Relaxed structures: amorphous As50Te30Se20

A learned potential made each cell by melting and quenching, and DFT then relaxed it at 0 K.

A cell of the glass, with its volume free (50 As, 20 Se and 30 Te atoms), relaxed in r2SCAN+rVV10:
100
Lattice="14.4905 0 0 0 14.4905 0 0 0 14.4905" pbc="T T T"
Se 3.875 11.239 0.075
Se 14.207 13.916 0.147
Te 8.272 3.554 0.206
As 8.696 9.301 0.172
As 8.761 6.2 0.256
Se 6.088 14.289 0.305
As 5.672 3.543 0.72
As 5.288 6.006 0.836
As 12.309 4.861 1.027
As 11.025 9.777 1.011
As 11.982 13.991 1.143
As 3.302 9.163 1.291
As 6.598 11.988 1.395
Te 2.786 5.557 1.534
Se 0.907 9.334 1.639
As 2.793 1.719 1.718
Se 12.518 1.766 1.782
Se 10.631 6.496 1.793
Se 7.437 9.429 2.127
Te 4.933 0.374 2.545
As 8.709 0.9 2.493
Te 9.088 12.724 2.687
As 10.595 2.554 2.93
Se 13.89 5.164 2.855
As 5.772 3.531 3.215
Te 6.308 6.141 3.248
As 3.27 3.632 3.266
Te 1.02 0.665 3.419
Se 4.063 9.903 3.447
As 2.509 11.79 3.434
Te 13.146 11.844 3.614
As 0.69 10.166 3.915
Te 13.008 7.318 3.978
As 3.114 0.356 4.956
Te 7.832 0.946 4.992
Se 6.834 11.51 5.062
As 2.452 6.766 5.175
Te 11.438 10.415 5.225
Te 11.805 2.716 5.252
As 8.745 12.956 5.307
As 10.072 4.717 5.426
Se 2.929 12.543 5.677
As 0.06 6.355 5.879
As 1.423 3.377 6.118
As 11.512 13.913 6.391
As 13.943 14.46 6.465
As 2.257 8.834 6.597
Se 2.927 5.107 6.914
Te 11.163 6.502 7.024
As 2.518 1.368 7.16
Te 4.994 2.232 7.304
Te 8.344 4.02 7.291
Te 5.864 7.046 7.3
As 7.776 8.856 7.377
As 6.371 10.905 7.353
Te 14.431 12.003 7.364
As 5.551 14.115 7.447
Se 0.124 8.128 7.53
As 11.831 11.698 7.55
As 11.157 1.306 8.068
Te 14.199 3.631 8.162
As 8.323 11.965 8.473
Se 7.707 14.29 8.538
As 13.571 1.112 8.668
Te 3.781 8.203 8.679
As 9.609 5.581 8.979
Te 4.098 13.176 9.385
Se 11.269 4.031 9.908
As 8.24 8.873 9.869
Te 1.055 10.288 10.087
Se 10.554 0.327 10.237
As 2.715 2.451 10.193
As 4.908 3.563 10.28
Te 12.328 7.854 10.32
Se 7.375 11.034 10.5
Te 1.746 4.845 10.567
As 6.195 7.697 10.763
As 13.019 10.383 10.765
As 9.796 2.509 11.1
Se 6.21 1.766 11.266
Te 1.331 13.8 11.379
As 4.79 14.403 11.725
Te 7.363 5.587 11.814
As 13.376 2.177 12.036
As 10.466 8.31 12.122
Te 2.01 8.614 12.18
Te 4.034 5.215 12.263
As 4.027 10.336 12.317
As 2.791 1.253 12.374
As 13.445 14.202 12.395
As 9.93 5.922 12.587
Se 5.877 8.873 12.86
As 11.199 2.6 13.169
As 13.538 10.272 13.21
Te 13.768 5.779 13.479
Te 10.26 0.225 13.726
Se 11.5 11.492 13.844
Te 0.428 3.215 13.906
As 12.223 8.284 13.907
Te 8.18 11.812 13.874

A cell of the glass, with its volume free (50 As, 20 Se and 30 Te atoms), relaxed in r2SCAN+rVV10:
100
Lattice="14.4432 0 0 0 14.4432 0 0 0 14.4432" pbc="T T T"
As 3.518 2.434 0.027
Te 12.211 2.568 0.021
As 5.346 4.186 0.069
As 0.753 9.162 0.203
Se 1.337 5.913 0.559
As 0.006 11.501 0.624
As 8.745 0.899 0.69
Te 0.758 0.501 0.76
Te 4.834 0.415 1.015
Se 6.993 6.851 0.967
As 13.831 7.261 1.097
As 4.633 7.419 1.174
Te 5.113 10.04 1.371
Te 9.367 3.34 1.513
Te 10.463 8.292 1.496
Se 12.319 11.498 1.734
As 2.676 13.456 1.876
As 12.076 13.898 2.112
As 0.854 4.144 2.197
Se 3.08 3.276 2.314
Te 6.732 3.355 2.623
Te 1.766 9.156 2.664
Se 12.408 5.117 3.05
Te 8.94 10.094 2.996
Se 9.972 13.632 3.207
As 6.95 5.97 3.274
As 10.346 6.277 3.255
Se 4.756 6.72 3.642
Se 14.275 1.68 4.129
Te 13.881 8.755 4.168
Te 6.263 12.223 4.233
Se 2.368 13.657 4.242
Se 1.383 5.283 4.253
As 2.124 1.567 4.892
As 13.676 6.141 4.89
As 8.355 8.475 5.014
As 10.971 2.195 5.087
Se 5.668 0.071 5.196
As 7.952 0.838 5.171
As 10.638 12.364 5.213
Se 3.285 9.854 5.44
Te 10.781 7.598 5.515
As 9.559 4.06 5.995
Te 13.244 3.069 6.059
Se 4.231 3.943 6.139
Se 12.404 13.62 6.292
As 5.318 9.035 6.39
As 6.358 11.266 6.701
As 8.996 13.613 6.66
As 2.271 6.857 7.103
Te 8.659 10.034 7.099
As 10.79 0.813 7.168
Te 7.858 2.471 7.221
Se 1.701 1.27 7.253
As 1.856 10.622 7.253
Se 7.736 6.086 7.827
As 3.771 2.357 7.945
Se 10.955 4.421 7.939
As 4.349 5.648 7.866
Te 3.645 12.412 8.093
Se 0.963 5.1 8.161
As 12.261 10.531 8.195
As 9.996 6.626 8.462
Te 13.491 8.249 8.602
As 2.39 8.726 8.837
Se 4.808 8.936 8.783
Te 14.047 12.121 9.268
As 2.883 4.237 9.382
Te 6.592 14.237 9.478
As 7.764 11.922 9.937
Te 12.947 1.755 10.001
As 6.951 6.419 10.166
Te 10.688 10.014 10.259
As 3.233 12.455 10.649
As 12.417 4.209 10.759
As 10.042 12.523 10.783
As 6.039 4.169 10.903
Te 1.052 1.266 11.064
Te 9.396 6.363 11.089
Te 9.572 1.68 11.198
As 13.485 8.571 11.233
As 0.507 10.659 11.272
Se 3.956 1.674 11.421
As 4.55 10.406 11.527
Te 1.096 6.915 11.55
As 4.977 14.023 11.552
As 6.683 11.558 12.168
As 4.389 5.332 12.361
As 10.692 3.708 12.496
As 14.124 4.879 12.535
Te 5.599 7.593 12.759
As 13.725 12.256 12.795
As 7.616 1.367 12.917
Te 8.3 9.645 12.939
As 1.284 13.766 12.894
As 7.326 3.813 13.045
Te 9.876 11.944 13.359
Te 12.198 6.308 13.619
Te 3.549 11.189 13.86
As 11.021 0.222 14.346

A cell of the glass, with its volume free (50 As, 20 Se and 30 Te atoms), relaxed in r2SCAN+rVV10:
100
Lattice="14.5386 0 0 0 14.5386 0 0 0 14.5386" pbc="T T T"
Se 12.212 0.607 0.114
Te 9.896 8.118 0.472
Te 7.1 8.615 0.513
Se 1.551 5.317 0.635
Te 13.127 11.139 0.669
Se 3.459 13.922 0.8
Se 13.297 7.449 1.075
As 12.915 3.928 1.238
Te 3.983 9.826 1.202
As 2.249 11.858 1.172
Te 7.359 2.596 1.318
As 14.273 0.68 1.394
As 10.512 4.516 1.421
As 7.659 5.173 1.614
As 8.621 11.462 1.741
As 11.11 0.783 2.33
Te 14.283 9.38 2.526
As 7.965 13.679 2.57
As 9.593 2.67 2.745
Te 2.365 3.986 2.675
As 13.333 5.804 2.832
As 4.24 0.196 2.962
As 13.085 2.203 2.999
Se 14.026 13.421 3.054
As 3.569 6.266 3.212
As 10.922 6.119 3.346
Te 10.586 10.644 3.565
As 5.834 12.938 3.681
As 8.111 7.819 3.865
Se 7.052 5.618 3.96
As 1.518 7.426 4.089
Te 2.506 9.859 4.48
Se 2.892 13.502 4.496
As 0.78 0.186 4.629
Se 6.222 9.175 4.612
As 8.698 13.424 4.928
Se 10.86 4.606 5.229
Te 4.6 3.262 5.345
Te 12.706 8.732 5.461
As 4.288 5.85 5.554
Se 6.521 14.246 5.624
Se 10.438 0.358 5.653
As 9.074 10.876 5.728
As 13.024 5.167 6.197
Te 9.137 8.02 6.384
Se 14.501 13.345 6.424
As 13.224 2.691 6.478
Te 1.785 6.372 6.501
As 6.517 8.396 6.899
As 3.317 9.417 6.956
Se 4.56 11.506 7.127
Se 7.757 2.889 7.346
As 10.9 11.547 7.377
Te 1.171 2.642 7.454
As 1.892 13.701 7.845
As 5.395 2.771 7.856
As 1.069 10.04 7.866
As 6.707 10.709 7.925
As 10.197 13.907 7.872
Te 12.265 8.352 8.166
Se 11.699 2.512 8.316
As 11.982 5.756 8.389
As 5.209 5.123 8.59
As 12.429 0.223 8.793
As 0.961 0.87 9.367
Se 9.834 10.651 9.4
As 1.578 11.846 9.447
Te 2.736 5.134 9.478
As 8.697 2.859 9.581
Te 7.254 13.753 9.57
Se 0.878 8.406 9.659
Te 13.485 11.786 9.75
Te 13.936 5.068 10.041
As 8.313 5.311 9.957
As 3.158 7.735 10.03
Se 3.25 1.257 10.12
Te 6.008 10.082 10.44
As 9.371 12.677 10.706
As 6.068 4.913 10.885
As 5.278 12.605 10.908
Se 11.942 0.677 11.09
Te 6.565 2.323 11.121
As 11.019 6.901 11.226
Te 13.078 13.08 12.147
As 12.695 5.411 12.31
As 9.16 5.645 12.259
As 2.711 0.857 12.461
Te 10.773 3.584 12.522
Te 0.509 2.299 12.722
Te 3.026 7.692 12.662
Te 10.971 9.064 12.679
As 8.355 11.389 12.662
As 2.162 4.353 13.059
Te 0.028 10.079 13.131
As 4.027 10.084 13.112
As 2.076 11.732 13.213
Te 6.357 12.969 13.271
Te 4.166 2.764 13.63
Se 9.818 12.385 14.394
Te 5.878 6.174 14.504

A cell of the glass, with its volume free (50 As, 20 Se and 30 Te atoms), relaxed in r2SCAN+rVV10:
100
Lattice="14.4435 0 0 0 14.4435 0 0 0 14.4435" pbc="T T T"
Te 6.771 12.042 0.128
Se 10.4 14.163 0.157
Te 8.369 2.182 0.264
As 13.236 8.874 0.344
As 1.09 7.944 0.378
Se 6.071 7.733 0.532
Te 1.596 3.837 0.918
Se 2.453 9.848 0.917
As 12.226 0.445 1.625
As 4.345 6.601 1.808
Te 8.887 11.245 1.774
Se 12.049 5.565 1.88
Te 0.105 11.505 2.013
Te 2.279 0.383 2.14
Se 6.644 0.18 2.333
As 10.141 6.912 2.51
Se 0.835 7.004 2.571
As 4.763 3.076 2.945
Se 5.999 5.184 2.946
Te 10.498 1.787 3.114
Te 12.251 12.693 3.076
As 3.328 9.278 3.317
As 6.854 10.288 3.263
As 2.517 4.076 3.376
Se 3.767 11.66 3.516
As 8.371 13.757 3.469
Te 11.435 9.013 3.604
As 1.669 12.81 3.73
As 0.964 8.897 4.11
Se 13.96 2.388 4.18
As 1.866 1.86 4.256
Te 7.684 8.193 4.516
Te 10.434 4.903 5.292
Te 7.025 12 5.273
As 13.515 0.387 5.445
As 7.673 2.767 5.403
As 11.05 0.799 5.549
Te 5.021 2.594 5.559
As 1.486 7.016 5.655
As 9.95 9.067 5.792
Te 4.655 5.687 5.93
Se 4.423 8.457 5.966
As 7.949 5.116 6.103
As 9.716 11.542 6.082
Te 13.408 6.561 6.276
As 11.624 2.973 6.66
Se 1.613 10.638 6.725
Te 12.453 10.638 6.84
As 2.814 13.991 7.131
As 2.452 8.46 7.438
As 3.695 11.657 7.389
As 7.964 1.517 7.523
As 13.878 1.149 7.842
Te 1.364 3.002 7.753
As 9.833 2.866 8.344
Se 0.791 13.615 8.362
As 8.234 5 8.578
Te 3.773 5.467 8.551
As 10.501 7.615 8.551
As 9.641 11.579 8.619
Te 11.563 13.551 8.634
As 14.347 5.94 8.654
Se 4.367 0.325 8.814
As 6.542 3.168 8.785
Te 6.284 7.222 8.871
Se 8.529 8.928 8.982
As 14.269 8.34 9.165
As 12.039 9.476 9.173
Te 7.371 12.729 9.179
As 12.342 4.773 9.592
Se 3.704 11.262 9.789
Te 10.536 1.126 10.306
As 1.913 2.354 10.275
As 3.289 13.517 10.581
As 14.034 1.535 10.878
Te 11.021 6.577 10.96
As 6.977 2.489 11.161
Te 1.424 4.648 11.5
As 6.106 7.068 11.526
Se 0.291 8.021 11.52
Se 4.847 3.536 11.634
As 13.367 3.822 11.661
Se 3.86 7.903 11.839
As 8.127 4.568 11.978
Te 7.838 13.039 12.018
Se 7.056 9.231 12.063
Te 0.471 11.585 12.084
Te 10.3 11.334 12.152
As 13.16 9.628 12.388
As 11.442 13.647 12.469
Te 5 13.942 12.49
Te 10.279 3.471 13.049
Se 0.312 0.943 13.156
As 5.032 9.385 13.433
As 13.676 13.283 13.615
As 5.043 3.434 14.043
As 12.214 6.636 14.16
As 7.238 4.571 14.302
As 3.456 5.323 14.262
Te 9.823 7.708 14.409

A cell of the glass, with its volume free (50 As, 20 Se and 30 Te atoms), relaxed in r2SCAN+rVV10:
100
Lattice="14.4256 0 0 0 14.4256 0 0 0 14.4256" pbc="T T T"
Te 5.13 13.707 0.125
Se 10.641 3.261 0.207
As 11.218 12.369 0.277
As 12.04 9.935 0.523
Se 3.792 3.12 0.642
Te 2.261 7.87 0.992
Te 8.747 12.942 1.033
Te 7.511 5.063 1.249
As 13.301 7.145 1.228
Te 3.354 10.425 1.167
As 0.348 12.462 1.212
As 7.138 2.475 1.511
As 0.55 1.328 1.688
As 9.565 1.839 1.822
As 11.059 6.307 1.839
Se 7.17 8.505 1.86
As 9.187 9.803 2.247
As 2.319 2.945 2.523
Se 13.169 2.626 2.629
Te 12.525 12.595 2.571
As 0.203 5.733 2.743
As 1.749 11.406 3.006
As 1.693 7.59 3.535
As 5.505 9.024 3.513
Se 4.881 5.692 3.611
As 0.175 9.591 3.621
Te 10.727 8.2 3.696
As 6.12 11.403 3.656
As 9.201 13.203 3.708
Te 3.677 1.054 3.785
Se 7.155 0.062 3.914
Se 10.101 2.94 3.96
As 11.811 1.223 4.092
As 8.444 10.914 4.335
Te 12.92 5.447 4.736
As 6.432 4.249 4.836
As 1.417 0.241 4.87
Se 8.399 5.738 4.895
As 0.7 2.519 5.642
As 3.465 5.984 5.573
As 7.689 1.436 5.866
As 6.085 8.693 6
As 0.721 10.105 6.02
As 13.879 12.254 6.027
Se 3.717 8.325 6.227
Te 5.662 11.309 6.276
Te 12.775 1.707 6.508
Te 0.13 6.433 6.691
As 13.19 8.746 6.785
Te 9.521 14.105 6.773
Te 11.588 11.434 6.942
Se 5.695 0.774 7.051
Te 5.238 4.808 7.133
Te 9.702 8.413 7.152
As 2.365 14.345 7.199
As 8.594 6.008 7.281
Se 1.845 2.204 7.764
As 10.814 4.893 7.786
Se 0.432 13.124 8.083
As 10.059 2.763 8.932
Te 3.124 10.774 8.91
Se 13.501 9.061 9.174
As 6.38 0.992 9.313
Te 8.353 13.625 9.319
Te 2.784 6.557 9.396
Te 7.6 3.34 9.621
As 6.856 9.634 9.601
Se 6.848 7.149 9.749
As 9.249 8.979 9.694
Te 10.549 11.27 9.919
As 12.366 0.163 10.116
Te 11.047 6.101 10.111
As 13.633 6.858 10.074
Te 13.431 2.646 10.329
As 3.954 8.773 10.449
Se 2.121 0.402 10.585
As 4.417 5.102 10.827
As 1.364 11.135 10.792
As 11.032 3.437 11.126
Se 2.592 3.74 11.583
As 3.842 1.675 11.757
Te 10.488 0.682 11.932
Te 4.961 12.747 11.937
Se 13.425 13.301 11.867
As 7.331 7.249 12.133
As 6.748 9.749 12.103
Se 2.443 9.426 12.167
As 2.335 13.005 12.154
As 13.652 7.958 12.318
Te 8.852 11.339 12.324
Te 4.862 6.678 12.931
As 11.308 8.771 12.882
Te 7.185 2.213 13.291
As 8.778 4.336 13.463
Te 13.75 5.646 13.52
Te 0.076 2.198 13.64
As 12.564 0.293 13.657
As 3.103 1.015 14.1
Se 14.184 10.664 14.09
Se 10.029 7.215 14.238

A cell of the glass, with its volume free (50 As, 20 Se and 30 Te atoms), relaxed in r2SCAN+rVV10:
100
Lattice="14.3064 0 0 0 14.3064 0 0 0 14.3064" pbc="T T T"
Te 10.979 2.529 0.374
Te 11.732 8.141 0.36
Te 5.663 6.121 0.499
As 14.268 7.33 0.478
As 2.764 9.46 0.524
Te 3.155 12.069 0.46
As 8.557 14.131 0.545
As 8.227 6.583 0.872
As 5.58 11.282 1.002
Se 0.565 3.704 1.095
Te 8.477 9.312 1.05
Te 13.705 13.525 1.158
As 2.913 0.987 1.679
Se 4.857 2.453 1.735
As 8.813 1.993 1.824
As 4.63 9.104 2.101
As 1.075 8.752 2.192
As 11.623 5.05 2.309
As 14.048 5.638 2.31
Se 2.593 6.91 2.275
Te 9.544 12.712 2.59
As 12.372 1.469 2.869
As 1.553 2.61 3.043
As 3.623 4.064 3.091
Te 5.858 13.052 3.325
As 0.149 12.325 3.415
Se 12.617 10.707 3.493
Te 10.94 7.335 3.639
As 10.093 0.774 3.654
Se 6.833 4.573 3.818
Te 3.255 13.972 3.94
Se 3.544 10.135 4.025
As 7.09 9.255 4.182
As 11.72 3.559 4.308
Te 13.567 0.068 5.038
As 13.641 9.138 5.085
As 5.49 10.974 5.087
As 4.76 3.344 5.159
Se 13.904 3.916 5.306
Te 7.314 1.258 5.438
Te 9.25 9.987 5.405
As 7.691 5.964 5.518
Te 2.403 6.479 5.801
Se 6.089 7.757 5.845
As 11.802 12.487 5.858
As 8.343 13.089 6.035
Te 10.791 6.082 6.118
Se 0.868 10.758 6.114
As 13.496 6.043 6.45
Te 2.641 2.423 6.728
As 3.883 4.723 7.013
Te 4.864 13.874 7.048
Te 8.962 2.754 7.114
Te 12.048 9.285 7.293
Se 10.305 13.754 7.281
As 3.353 8.628 7.378
As 7.061 4.527 7.517
As 13.402 11.556 7.666
Se 1.393 13.585 8.037
As 7.087 13.088 8.18
Te 6.718 10.533 8.341
Te 12.608 1.362 8.387
Se 13.674 4.933 8.61
As 1.297 8.146 8.748
Se 4.727 7.403 8.991
As 3.467 13.366 9.246
As 10.394 4.977 9.252
Se 8.09 5.746 9.32
As 0.689 1.141 9.428
Te 5.719 2.135 9.61
Te 3.739 10.727 9.553
As 2.716 6.311 9.801
Te 9.138 10.693 9.961
Te 11.999 13.242 10.234
As 13.508 6.674 10.344
Se 1.323 10.003 10.289
As 11.027 6.982 10.584
As 7.764 0.987 10.852
As 13.026 3.171 10.93
As 10.552 3.523 11.284
As 14.281 13.962 11.331
Te 11.871 10.531 11.457
As 6.444 13.234 11.525
As 5.624 3.799 11.619
Se 14.053 5.136 12.11
As 8.55 12.039 12.216
Te 3.354 0.679 12.364
Te 2.82 6.865 12.418
As 5.403 7.14 12.379
Te 3.202 3.393 12.568
Se 13.606 1.557 12.695
As 10.947 5.588 12.671
As 8.081 9.637 12.765
Te 5.442 9.778 12.807
As 7.074 2.226 12.948
Se 8.553 5.879 12.914
Se 10.413 0.273 13.372
As 5.688 0.243 13.561
As 11.804 10.757 14.088
Se 14.127 11.34 14.129
